Computed properties of Ra2SrPo3 (P-3m1)

The starting structure is a guess, made by putting other elements into another crystal's structure, with its cell estimated from like compounds, by learned potentials and a fit to DFT's volumes.

How was it computed?
PBEsol: plane-wave DFT (our DFT code), gave the structure
HSE06: hybrid DFT (our DFT code), at the PBEsol geometry
PET-MAD-S 1.6: machine-learned potential, relaxed for itself

Computing times, on virtual CPUs of a shared AMD EPYC server
Method | k-points | One run
PBEsol (our DFT code) | 6×6×2 | 33 s on 1 CPU
r2SCAN (our DFT code) | 6×6×2 | 33 s on 1 CPU
TM (VASP) | 6×6×2 | not given
HISS (our DFT code) | 5×5×2 | 93 s on 4 CPUs
HSE06 (our DFT code) | 5×5×2 | 85 s on 4 CPUs
PET-MAD-S 1.6 | n/a | under 1 s on 1 CPU
One run is the wall time to compute the 6-atom cell from scratch, at fixed geometry with those k-points, plus any analysis of its bands, orbitals and charges, which differs between methods. Semilocal runs correct the energies, forces and stresses of HISS (our DFT code) and HSE06 (our DFT code) for a coarse k-mesh, and a single run's time leaves them out.

Spin-orbit coupling is left out of the properties listed below, though the crystal holds Ra. Spin-orbit coupling splits the 6p bands of Po by 2 eV or more, so the gaps, masses and densities of states of a method without it are rough. The HSE06 k-mesh is coarse, which can put its gap about 0.1 eV off.

Where are the atoms?
Trigonal, P-3m1 (No. 164), with a = 5.023 Å, c = 12.327 Å
Sr 1a (0, 0, 0)
Po 1b (0, 0, 1/2), 2d (1/3, 2/3, 0.1495)
Ra 2d (2/3, 1/3, 0.3249)

Ra has 6 Po at 3.61 to 3.62 Å; Sr has 6 Po at 3.44 Å.

What does the calculation predict?
Band gap (eV): PBEsol gives 1.45, HSE06 gives 2.17
Formation energy (eV/atom): PBEsol gives −1.435, PET-MAD-S 1.6 gives −1.800
Volume per atom (Å³): PBEsol gives 44.89, PET-MAD-S 1.6 gives 46.02
Bulk modulus (GPa): PBEsol gives 28, PET-MAD-S 1.6 gives 31
Harmonic-mean electron mass (m_e): HSE06 gives 0.349
Harmonic-mean hole mass (m_e): PBEsol gives 0.28, HSE06 gives 0.29

In PBEsol the gap is nearly direct; the valence edge is mainly Po p; the conduction edge is mainly Ra d and Sr d.

What is known of its stability?
At 0 K, PBEsol finds no imaginary vibration at the zone centre.